Relaxed structures: amorphous Hf59Al30Ti11 oxide

A learned potential made each cell by melting and quenching, and DFT then relaxed it at 0 K.

A cell of the glass, with its volume free (Al10Hf20O63Ti4), relaxed in r2SCAN+rVV10:
97
Lattice="10.6011 0 0 0 10.6011 0 0 0 10.6011" pbc="T T T"
O 0.972 6.364 0.259
O 4.905 10.125 0.401
Hf 8.892 2.778 0.616
Hf 4.008 4.086 0.64
Hf 7.054 6.337 0.557
O 8.955 0.782 0.812
O 7.596 9.207 0.763
O 3.528 6.225 0.99
Hf 9.99 7.458 1.028
O 0.392 2.535 1.149
Hf 4.473 8.168 1.082
O 2.866 1.078 1.243
O 5.795 4.864 1.2
O 10.065 9.368 1.593
O 4.765 2.697 1.929
O 2.349 4.044 1.881
Ti 1.979 5.851 1.884
O 6.726 0.709 2.049
Hf 4.732 0.617 2.121
O 8.437 6.568 2.059
O 6.014 7.419 2.095
Hf 8.386 10.22 2.519
O 8.321 3.3 2.563
O 0.647 7.103 2.631
O 3.835 9.331 2.648
Hf 1.702 2.126 2.652
Hf 6.367 3.679 2.765
Al 7.235 7.027 3.397
O 9.435 1.012 3.581
O 2.553 6.021 3.63
O 0.418 3.548 3.71
O 6.334 5.425 3.692
O 7.794 8.739 3.768
O 1.735 0.389 3.872
O 4.617 0.61 4.095
O 2.964 2.828 4.241
Al 1.294 7.575 4.246
Ti 9.399 2.875 4.289
Al 3.259 10.032 4.436
O 5.967 3.158 4.639
O 10.513 8.667 4.712
Hf 1.961 4.482 4.87
O 2.751 8.407 4.958
O 7.899 6.568 5.054
Hf 0.117 0.068 5.184
O 8.493 3.95 5.427
Hf 4.573 2.02 5.585
O 1.244 6.474 5.615
O 10.254 2.013 5.737
Hf 6.624 4.998 5.685
Hf 8.709 8.244 5.718
O 8.795 10.309 5.939
O 5.367 6.632 6.119
O 3.467 0.182 6.177
O 3.386 5.004 6.169
O 0.83 4.294 6.522
Hf 3.29 7.037 6.517
O 5.817 0.81 6.717
O 1.018 10.432 6.84
O 3.216 2.485 6.989
O 5.609 3.712 7.105
Al 0.439 5.997 7.135
O 9.668 7.203 7.182
O 7.294 8.602 7.174
Al 2.242 0.962 7.406
Hf 7.625 0.221 7.459
Hf 10.085 3.077 7.498
O 4.309 8.596 7.495
O 8.096 2.275 7.655
Al 4.626 10.343 7.651
O 7.215 5.646 7.911
Hf 5.846 7.386 8.013
Hf 3.722 4.129 8.057
O 1.754 6.871 8.062
O 1.069 2.075 8.171
O 9.955 5.013 8.251
O 4.205 6.069 8.336
Al 8.806 6.28 8.446
O 3.352 0.391 8.753
Hf 6.892 3.494 8.816
O 6.121 10.221 8.834
O 8.693 10.446 9.136
O 9.938 2.857 9.567
O 5.029 3.576 9.561
Al 1.602 7.577 9.667
O 2.513 3.589 9.794
O 0.114 8.542 9.887
Al 1.052 2.427 9.969
O 8.647 6.962 10.034
O 5.735 7.414 10.08
O 1.089 0.505 10.172
O 7.146 1.991 10.212
Ti 10.097 10.224 10.349
O 7.856 4.464 10.35
O 2.766 8.69 10.44
Al 2.85 10.51 10.38
Ti 6.975 0.021 10.472

A cell of the glass, with its volume free (Al10Hf20O63Ti4), relaxed in r2SCAN+rVV10:
97
Lattice="10.5137 0 0 0 10.5137 0 0 0 10.5137" pbc="T T T"
O 1.964 1.195 0.277
O 5.445 7.061 0.448
Hf 6.414 4.816 0.532
O 8.979 8.536 0.489
Al 7.271 7.716 0.564
Al 0.231 8.088 0.598
Hf 2.917 9.983 0.724
O 10.42 6.35 0.828
O 8.493 0.58 0.907
O 8.505 4.281 0.924
O 2.506 6.071 0.865
O 10.404 2.848 1.228
O 4.807 0.601 1.404
O 6.488 2.919 1.507
O 7.428 6.289 1.703
Hf 3.955 6.818 1.805
O 3.388 3.07 1.892
Al 4.953 2.219 2.031
Hf 8.49 2.329 2.015
O 3.943 8.798 2.079
O 6.813 8.779 2.118
O 0.447 9.11 2.069
Hf 1.514 2.148 2.196
Ti 9.336 5.897 2.179
Hf 8.87 9.523 2.444
Al 5.4 9.826 2.419
O 5.206 5.383 2.532
O 2.349 0.364 2.682
O 10.41 1.127 3.085
O 8.854 7.491 3.151
O 7.893 0.599 3.273
O 10.216 5.036 3.432
O 2.876 6.186 3.528
Hf 6.818 6.946 3.597
Hf 3.673 4.288 3.666
O 5.01 2.574 3.817
Ti 1.099 9.987 3.772
O 8.612 2.956 3.881
O 1.989 3.09 4.09
O 5.48 10.399 4.072
O 7.551 5.44 4.417
O 9.74 9.523 4.374
O 4.89 7.736 4.456
O 2.114 8.765 4.525
Al 3.107 7.376 4.776
Hf 9.141 1.033 4.857
Hf 9.186 4.515 5.132
O 7.236 8.495 5.077
O 0.891 0.713 5.418
Ti 5.567 1.802 5.422
O 4.341 4.718 5.386
Ti 5.563 9.192 5.443
O 7.313 1.52 5.806
Hf 1.278 2.745 5.987
O 9.716 6.435 5.987
O 9.786 2.618 6.054
O 4.644 0.424 6.222
Hf 9.063 8.332 6.157
O 0.793 4.588 6.352
O 3.158 7.005 6.475
O 9.126 10.365 6.715
O 7.943 4.384 6.825
Al 4.275 5.617 6.852
O 5.521 2.721 7.05
O 0.52 8.453 7.15
O 5.341 8.904 7.332
Al 0.167 5.866 7.378
Hf 0.588 10.492 7.44
O 5.872 6.011 7.504
O 7.945 7.593 7.606
Hf 7.615 2.573 7.665
O 1.464 1.886 7.796
O 2.591 10.052 7.758
O 3.57 4.375 7.899
Al 7.741 5.799 7.959
Hf 2.367 8.115 8.193
Hf 4.795 0.236 8.263
O 6.781 0.792 8.573
O 9.477 5.303 8.578
O 1.359 6.338 8.55
Al 4.924 3.458 8.672
Hf 5.738 7.571 8.846
O 3.818 6.921 8.921
O 3.973 1.953 9.081
O 9.093 2.379 9.062
O 6.663 3.668 9.144
O 10.242 10.27 9.19
Al 2.227 2.149 9.348
Hf 2.759 5.275 9.622
Hf 8.339 10.364 9.626
O 1.454 3.702 9.746
O 7.263 6.259 9.682
O 4.158 9.526 9.721
O 6.869 8.963 9.823
Hf 9.912 3.905 9.999
O 4.565 4.433 10.235
O 1.706 8.587 10.241

A cell of the glass, with its volume free (Al10Hf20O63Ti4), relaxed in r2SCAN+rVV10:
97
Lattice="10.5074 0 0 0 10.5074 0 0 0 10.5074" pbc="T T T"
O 8.636 7.307 0.011
O 2.265 4.072 0.171
O 4.605 2.066 0.418
Hf 8.104 5.189 0.525
O 0.591 9.478 0.551
O 0.139 2.605 0.693
Hf 5.274 7.95 0.832
Hf 8.864 1.476 0.927
O 1.195 6.33 0.937
Al 8.75 8.757 0.928
Al 6.147 2.778 1.142
Ti 0.66 4.345 1.17
O 8.009 3.253 1.311
Al 3.678 0.837 1.431
O 4.579 9.771 1.497
O 6.895 1.131 1.648
O 6.634 6.34 1.584
O 4.038 6.486 1.699
O 7.094 8.83 1.719
O 9.564 5.358 1.916
O 5.348 3.791 2.39
O 9.629 8.311 2.397
O 2.174 0.761 2.502
Hf 0.767 9.774 2.489
O 9.612 0.591 2.604
Al 5.309 5.535 2.704
O 1.281 4.566 2.873
Hf 0.382 6.604 2.927
O 1.865 8.152 2.917
Hf 5.993 10.313 2.92
O 4.652 1.31 2.998
Hf 7.525 7.531 3.436
O 5.36 8.132 3.47
Al 4.679 2.901 3.758
O 6.687 5.702 3.901
O 2.959 2.922 4.108
O 4.029 5.497 4.053
O 7.575 9.71 4.096
Al 1.917 1.418 4.18
Hf 3.436 7.614 4.181
Al 2.423 4.629 4.293
O 9.36 6.874 4.316
O 0.768 10.289 4.535
O 0.359 2.281 4.63
O 1.668 6.304 4.553
Hf 9.359 0.744 4.699
O 3.353 9.521 4.909
O 5.587 3.405 5.179
O 5.583 0.415 5.337
O 7.915 1.871 5.316
O 7.176 7.544 5.535
Hf 6.536 5.269 5.852
O 2.318 1.085 6.007
O 9.103 9.574 5.987
O 1.931 4.39 6.089
O 0.775 8.121 6.118
Hf 6.958 9.487 6.118
O 3.459 7.227 6.216
Hf 9.266 7.435 6.251
Ti 3.972 10.427 6.347
O 8.389 5.49 6.468
Ti 1.066 9.899 6.514
Hf 6.333 2.059 6.553
Hf 0.91 2.688 6.569
Hf 1.707 6.332 6.72
O 10.306 0.924 6.806
O 5.184 9.108 7.059
O 5.553 6.171 7.346
O 7.27 0.482 7.527
O 6.676 3.784 7.47
O 4.515 1.448 7.627
O 9.975 3.552 7.596
O 10.361 6.332 7.619
O 2.714 9.568 7.636
O 8.174 8.435 7.835
Al 9.169 5.06 8.072
Hf 4.357 7.601 8.15
O 0.337 9.539 8.323
Hf 9.031 10.485 8.356
O 2.541 6.496 8.531
O 1.531 2.389 8.574
O 4.109 4.016 8.632
Ti 5.71 4.784 8.829
O 7.661 5.728 8.961
Hf 3.479 2.245 9.204
Al 7.566 7.502 9.151
Al 10.46 2.946 9.328
O 9.179 1.736 9.353
O 6.049 8.297 9.495
Hf 1.927 9.468 9.633
O 9.791 4.577 9.831
O 4.88 6.224 9.806
O 3.419 8.212 10.116
O 2.755 0.584 10.319
O 6.365 4.028 10.345
O 8.605 10.12 10.364
Hf 2.904 5.952 10.5

A cell of the glass, with its volume free (Al12Hf21O66Ti3), relaxed in r2SCAN+rVV10:
102
Lattice="10.584 0 0 0 10.584 0 0 0 10.584" pbc="T T T"
Hf 3.954 0.991 0.045
O 7.121 7.03 0.01
O 10.278 9.382 0.223
Ti 3.012 6.876 0.511
O 5.211 2.474 0.61
O 6.828 4.516 0.916
O 10.306 1.264 1.003
O 2.317 1.162 1.229
Al 10.289 6.293 1.211
O 4.953 10.205 1.182
Hf 4.879 4.241 1.462
O 1.391 6.147 1.545
Al 7.739 6.104 1.454
O 9.026 7.546 1.541
Hf 8.963 10.375 1.522
O 7.923 1.622 1.597
O 2.536 8.406 1.565
O 9.238 5.07 1.871
Hf 9.624 3.037 1.979
O 0.975 3.624 2.157
Al 3.982 9.188 2.217
O 3.826 5.931 2.263
Al 1.839 2.109 2.729
O 3.349 3.421 2.662
O 5.145 8.163 2.907
O 7.532 9.687 2.98
O 7.113 6.258 3.114
O 10.157 9.891 3.083
Hf 2.074 5.069 3.188
Hf 1.256 8.727 3.324
O 5.433 1.696 3.441
O 2.955 9.905 3.435
O 5.713 4.287 3.453
O 0.034 1.916 3.623
O 8.546 3.459 3.811
Hf 5.154 6.482 3.769
Ti 6.46 0.366 3.912
Al 7.365 4.709 3.986
O 1.92 6.97 4.082
O 10.091 7.661 4.167
O 2.664 1.78 4.307
Hf 8.811 9.149 4.548
Hf 4.396 2.964 4.616
O 3.681 5.003 4.749
O 8.026 0.817 4.778
O 0.636 4.862 4.815
O 5.242 10.081 5.006
Hf 9.405 2.276 5.184
Al 0.503 6.65 5.235
Hf 3.085 0.002 5.346
O 1.341 9.359 5.26
O 7.282 5.324 5.612
O 4.788 7.243 5.579
O 7.447 8.142 5.814
O 5.94 3.031 6.073
O 3.994 1.659 6.325
O 9.446 9.985 6.3
O 9.772 6.68 6.506
O 0.356 2.724 6.597
Al 0.898 4.475 6.573
Hf 3.623 5.873 6.649
Al 8.032 6.63 6.583
O 1.583 6.299 6.72
Hf 5.552 8.828 6.67
O 1.722 0.598 6.762
O 8.497 3.204 6.903
O 2.608 4.038 6.92
Al 0.538 9.928 6.888
O 6.716 0.038 7.124
Al 6.842 4.252 7.131
O 3.774 9.636 7.142
Hf 5.582 1.655 7.65
Hf 2.327 2.223 7.641
O 5.137 5.088 7.61
O 1.203 8.632 7.86
O 7.406 5.852 8.048
O 4.081 7.364 8.03
O 0.07 4.735 8.16
Hf 8.398 10.141 8.232
Hf 0.2 6.872 8.345
O 10.336 0.229 8.418
Al 2.869 8.686 8.511
Hf 9.778 2.883 8.551
O 9.087 8.242 8.561
O 6.312 8.462 8.56
O 6.472 3.183 8.658
O 3.901 2.025 8.859
O 8.231 1.384 9.143
O 1.07 2.212 9.24
Hf 5.664 6.421 9.156
O 5.616 0.27 9.467
O 2.063 7.131 9.602
O 2.697 10.122 9.658
O 9.973 6.513 10.113
Hf 0.848 0.319 10.214
Al 8.82 7.96 10.342
Ti 5.941 9.246 10.3
O 9.112 3.426 10.413
O 4.314 5.403 10.434
Hf 7.224 2.634 10.492
O 4.569 7.944 10.473
O 7.806 9.576 10.497

A cell of the glass, with its volume free (Al10Hf21O65Ti4), relaxed in r2SCAN+rVV10:
100
Lattice="10.4792 0 0 0 10.4792 0 0 0 10.4792" pbc="T T T"
O 4.242 6.901 0.196
O 0.304 10.42 0.284
O 10.022 2.412 0.399
O 4.701 4.2 0.385
Al 0.084 7.042 0.512
O 7.321 4.327 0.565
O 9.608 5.529 0.561
O 6.835 6.87 0.662
Al 1.278 2.297 0.819
Hf 2.735 5.52 0.755
Al 9.188 0.845 0.966
Ti 2.076 9.999 1.164
Hf 5.473 8.16 1.547
Hf 6.189 2.927 1.586
O 1.68 3.811 1.563
O 3.875 9.7 1.588
O 7.744 1.638 1.723
O 4.428 1.958 1.671
O 9.398 7.773 1.668
O 1.444 6.801 1.855
Hf 8.215 6.006 2.029
O 1.71 1.134 2.095
O 6.328 9.833 2.427
O 9.402 0.085 2.599
Ti 4.771 0.505 2.611
O 3.369 5.167 2.773
O 1.47 9.243 2.823
O 8.801 4.309 3.03
O 4.17 7.539 2.967
O 6.572 6.926 3.148
Al 2.145 3.964 3.251
O 6.062 4.109 3.257
Ti 7.709 0.39 3.427
Hf 9.94 8.647 3.384
O 6.153 1.627 3.572
Hf 2.28 7.136 3.76
Hf 4.984 5.768 3.881
O 8.98 6.671 3.889
O 3.727 0.25 4.037
Hf 1.641 0.645 4.136
O 1.145 5.099 4.129
O 2.675 2.619 4.206
O 8.152 9.094 4.158
O 0.248 2.011 4.462
Hf 9.747 4.809 4.626
O 0.589 7.632 4.717
Al 5.952 2.945 4.798
Hf 7.453 7.403 5.116
O 3.446 6.312 5.177
O 8.03 0.848 5.259
O 4.64 4.1 5.331
O 0.256 10.046 5.274
O 2.718 8.774 5.421
O 6.074 9.205 5.625
O 5.921 6.298 5.665
Hf 4.261 9.994 5.86
O 5.078 1.669 5.968
Hf 3.282 2.79 6.113
O 2.486 0.881 6.245
Hf 9.904 1.408 6.206
O 6.945 3.362 6.205
O 9.576 3.44 6.191
O 8.517 5.728 6.152
Al 1.077 8.57 6.209
Al 7.453 10.015 6.553
O 2.616 4.476 6.935
Hf 4.41 5.76 6.922
O 8.093 8.249 6.891
Al 8.226 4.172 7.127
O 0.425 6.989 7.103
O 8.926 0.054 7.404
Hf 6.03 2.335 7.814
O 1.096 9.381 7.806
O 3.957 9.66 7.831
O 6.466 0.319 7.868
Hf 9.062 6.821 7.934
O 3.075 6.962 7.953
O 0.52 1.351 8.063
O 3.829 2.127 8.133
Hf 1.514 5.594 8.201
O 5.213 4.293 8.255
Hf 2.346 0.498 8.412
O 10.084 4.863 8.44
O 5.451 7 8.361
O 7.986 2.923 8.458
O 7.709 5.436 8.648
Hf 9.958 9.916 8.961
Ti 4.09 8.247 9.054
O 9.684 7.951 9.49
O 2.539 4.321 9.566
Al 6.521 0.151 9.662
Al 3.788 3 9.743
Hf 5.944 5.605 9.81
O 5.839 1.841 9.913
Hf 9.015 3.936 9.935
O 2.619 9.374 9.921
O 1.438 6.54 9.967
O 8.248 0.059 10.113
O 5.551 9.196 10.103
O 2.501 1.698 10.169

A cell of the glass, with its volume free (Al10Hf21O65Ti4), relaxed in r2SCAN+rVV10:
100
Lattice="10.7042 0 0 0 10.7042 0 0 0 10.7042" pbc="T T T"
Al 8.534 10.251 0
O 5.669 7.327 0.098
O 7.499 4.485 0.419
Hf 3.807 6.521 0.361
O 7.675 8.772 0.547
O 2.419 7.953 0.623
O 10.071 6.29 0.713
O 4.34 4.601 0.835
Ti 2.58 3.723 1.031
O 4.336 10.324 1.011
O 2.112 5.557 1.212
Hf 5.904 3.495 1.279
O 8.762 0.501 1.432
Al 8.766 5.283 1.379
Hf 2.309 9.81 1.599
O 0.236 9.036 1.66
Hf 0.948 7.11 1.888
Hf 6.519 7.846 1.93
O 3.699 2.361 1.967
O 1.152 0.741 2.179
O 1.254 3.369 2.297
O 9.358 3.922 2.299
O 4.649 6.985 2.369
O 6.554 1.876 2.458
O 7.92 6.406 2.467
Hf 5.056 0.564 2.706
Hf 10.135 10.645 2.728
O 6.268 9.627 2.838
O 2.133 8.314 3.148
O 6.48 4.212 3.251
Hf 8.166 2.633 3.442
O 3.179 10.678 3.355
Hf 2.234 2.013 3.502
Al 0.029 4.147 3.48
O 0.435 5.912 3.544
O 9.716 1.562 3.935
Ti 4.415 6.802 4.209
O 6.437 7.569 4.214
O 3.013 5.742 4.299
O 10.694 9.578 4.377
O 4.11 2.498 4.51
Hf 7.602 5.861 4.46
O 5.438 0.29 4.72
O 1.206 3.476 4.689
O 9.05 4.187 4.709
Al 6.419 9.393 4.683
Al 5.53 3.578 4.862
Hf 2.076 9.449 4.893
Al 1.47 6.219 4.995
O 3.97 8.365 5.025
O 1.606 0.843 5.101
O 8.144 9.741 5.133
O 7.078 2.679 5.223
O 5.6 5.38 5.224
O 9.047 6.828 5.271
O 1.184 7.774 5.736
Hf 9.666 8.561 5.883
Hf 4.313 1.238 6.195
Al 1.337 3.718 6.41
O 6.057 9.283 6.449
O 3.31 10.252 6.521
Hf 0.285 1.072 6.633
Hf 8.516 3.226 6.616
O 1.352 5.414 6.62
O 8.949 1.152 6.71
O 4.98 3.343 6.79
O 3.705 6.552 6.83
O 10.497 3.089 6.918
O 0.262 9.787 7.006
O 2.376 2.501 7.111
O 7.463 4.989 7.092
Hf 4.37 8.513 7.205
Hf 7.57 10.461 7.183
O 5.989 1.055 7.293
Hf 5.315 5.373 7.341
O 8.456 8.68 7.585
Ti 2.083 6.654 7.983
O 5.857 7.172 7.986
O 2.56 8.412 8.221
O 0.939 0.908 8.521
O 7.751 2.882 8.517
Al 2.292 1.971 8.839
Hf 5.767 2.464 8.753
O 0.426 7.302 8.818
O 3.935 1.293 8.896
O 4.978 9.359 9.042
Hf 0.889 9.532 8.968
O 5.734 4.478 9.102
O 9.609 4.746 9.134
Ti 7.826 4.771 9.134
O 3.071 5.897 9.259
Hf 6.875 8.317 9.341
O 7.453 10.405 9.263
O 8.116 6.667 9.481
Al 9.876 6.44 9.642
O 9.983 9.702 9.942
Al 4.063 10.529 9.963
O 2.141 3.102 10.14
O 2.3 10.339 10.258
O 5.821 2.06 10.659
